Relaxed structures: HfNb11

Films of HfNb11 with (010) faces were cut to different thicknesses. Each has the bulk's composition, and bare surfaces. Indices refer to the conventional cell of the ordered crystal (Cmmm). On the cubic axes of the simpler crystal in which Nb and Hf aren't told apart, (010) is of the type {110}. The in-plane lattice was held at the bulk's, and all atoms relaxed.

HfNb11 (Cmmm), relaxed in PBEsol:
{"group": "Cmmm", "cell": {"a": 4.669, "b": 13.925, "c": 6.572}, "sites": [["Hf", "2a", 0, 0, 0], ["Nb", "2d", 0, 0, 0.5], ["Nb", "4i", 0, 0.3351, 0], ["Nb", "4j", 0, 0.3336, 0.5], ["Nb", "4l", 0, 0.5, 0.2602], ["Nb", "8n", 0, 0.1713, 0.2521]]}

The (010) surface of HfNb11 (Cmmm), 7.0 Å film, relaxed in r2SCAN:
12
Lattice="6.6532 0 0 0 4.697 0 0 0 17.772" pbc="T T F"
Nb 3.327 0 6.586
Nb 1.738 2.349 6.574
Nb 4.916 2.349 6.574
Nb 0 0 6.695
Nb 1.699 0 8.886
Nb 4.955 0 8.886
Hf 0 2.349 8.886
Nb 3.327 2.349 8.886
Nb 0 0 11.077
Nb 3.327 0 11.186
Nb 1.738 2.349 11.199
Nb 4.916 2.349 11.199

The (010) surface of HfNb11 (Cmmm), 7.0 Å film, relaxed in PBEsol:
12
Lattice="6.5717 0 0 0 4.6688 0 0 0 17.772" pbc="T T F"
Nb 3.286 0 6.608
Nb 1.706 2.334 6.598
Nb 4.866 2.334 6.598
Nb 0 0 6.703
Nb 1.673 0 8.886
Nb 4.899 0 8.886
Hf 0 2.334 8.886
Nb 3.286 2.334 8.886
Nb 0 0 11.069
Nb 3.286 0 11.164
Nb 1.706 2.334 11.174
Nb 4.866 2.334 11.174

The (010) surface of HfNb11 (Cmmm), 13.9 Å film, relaxed in r2SCAN:
24
Lattice="6.6532 0 0 0 4.697 0 0 0 24.7347" pbc="T T F"
Nb 3.327 0 6.577
Nb 1.748 2.349 6.583
Nb 4.906 2.349 6.583
Nb 0 0 6.706
Nb 1.719 0 8.837
Nb 4.934 0 8.837
Hf 0 2.349 8.831
Nb 3.327 2.349 8.858
Nb 0 0 11.171
Nb 3.327 0 11.211
Nb 1.675 2.349 11.27
Nb 4.978 2.349 11.27
Nb 1.675 0 13.465
Nb 4.978 0 13.465
Nb 3.327 2.349 13.523
Nb 0 2.349 13.563
Hf 0 0 15.903
Nb 3.327 0 15.877
Nb 1.719 2.349 15.898
Nb 4.934 2.349 15.898
Nb 0 2.349 18.028
Nb 1.748 0 18.151
Nb 4.906 0 18.151
Nb 3.327 2.349 18.158

The (010) surface of HfNb11 (Cmmm), 13.9 Å film, relaxed in PBEsol:
24
Lattice="6.5717 0 0 0 4.6688 0 0 0 24.7347" pbc="T T F"
Nb 3.286 0 6.638
Nb 1.715 2.334 6.642
Nb 4.857 2.334 6.642
Nb 0 0 6.747
Nb 1.691 0 8.877
Nb 4.881 0 8.877
Hf 0 2.334 8.876
Nb 3.286 2.334 8.895
Nb 0 0 11.197
Nb 3.286 0 11.219
Nb 1.654 2.334 11.277
Nb 4.918 2.334 11.277
Nb 1.654 0 13.458
Nb 4.918 0 13.458
Nb 0 2.334 13.538
Nb 3.286 2.334 13.516
Nb 3.286 0 15.84
Hf 0 0 15.858
Nb 1.691 2.334 15.857
Nb 4.881 2.334 15.857
Nb 0 2.334 17.987
Nb 1.715 0 18.092
Nb 4.857 0 18.092
Nb 3.286 2.334 18.097

The (010) surface of HfNb11 (Cmmm), 20.9 Å film, relaxed in r2SCAN:
36
Lattice="6.6532 0 0 0 4.697 0 0 0 31.6974" pbc="T T F"
Nb 3.327 0 6.523
Nb 1.746 2.349 6.522
Nb 4.907 2.349 6.522
Nb 0 0 6.658
Nb 1.717 0 8.794
Nb 4.936 0 8.794
Hf 0 2.349 8.775
Nb 3.327 2.349 8.809
Nb 0 0 11.128
Nb 3.327 0 11.152
Nb 1.669 2.349 11.224
Nb 4.984 2.349 11.224
Nb 1.675 0 13.428
Nb 4.978 0 13.428
Nb 0 2.349 13.529
Nb 3.327 2.349 13.486
Hf 0 0 15.849
Nb 3.327 0 15.849
Nb 1.761 2.349 15.849
Nb 4.892 2.349 15.849
Nb 0 2.349 18.168
Nb 3.327 2.349 18.211
Nb 1.675 0 18.27
Nb 4.978 0 18.27
Nb 3.327 0 20.545
Nb 1.669 2.349 20.473
Nb 4.984 2.349 20.473
Nb 0 0 20.569
Nb 1.717 0 22.904
Nb 4.936 0 22.904
Hf 0 2.349 22.922
Nb 3.327 2.349 22.888
Nb 0 0 25.039
Nb 3.327 0 25.174
Nb 1.746 2.349 25.176
Nb 4.907 2.349 25.176

The (010) surface of HfNb11 (Cmmm), 20.9 Å film, relaxed in PBEsol:
36
Lattice="6.5717 0 0 0 4.6688 0 0 0 31.6974" pbc="T T F"
Nb 3.286 0 6.634
Nb 1.713 2.334 6.632
Nb 4.858 2.334 6.632
Nb 0 0 6.748
Nb 1.687 0 8.882
Nb 4.885 0 8.882
Hf 0 2.334 8.87
Nb 3.286 2.334 8.894
Nb 0 0 11.202
Nb 3.286 0 11.214
Nb 1.648 2.334 11.279
Nb 4.924 2.334 11.279
Nb 1.657 0 13.471
Nb 4.915 0 13.471
Nb 3.286 2.334 13.524
Nb 0 2.334 13.555
Hf 0 0 15.849
Nb 3.286 0 15.849
Nb 1.724 2.334 15.849
Nb 4.848 2.334 15.849
Nb 0 2.334 18.143
Nb 1.657 0 18.227
Nb 4.915 0 18.227
Nb 3.286 2.334 18.174
Nb 1.648 2.334 20.418
Nb 4.924 2.334 20.418
Nb 0 0 20.496
Nb 3.286 0 20.483
Nb 1.687 0 22.815
Nb 4.885 0 22.815
Hf 0 2.334 22.828
Nb 3.286 2.334 22.804
Nb 0 0 24.949
Nb 3.286 0 25.063
Nb 1.713 2.334 25.065
Nb 4.858 2.334 25.065
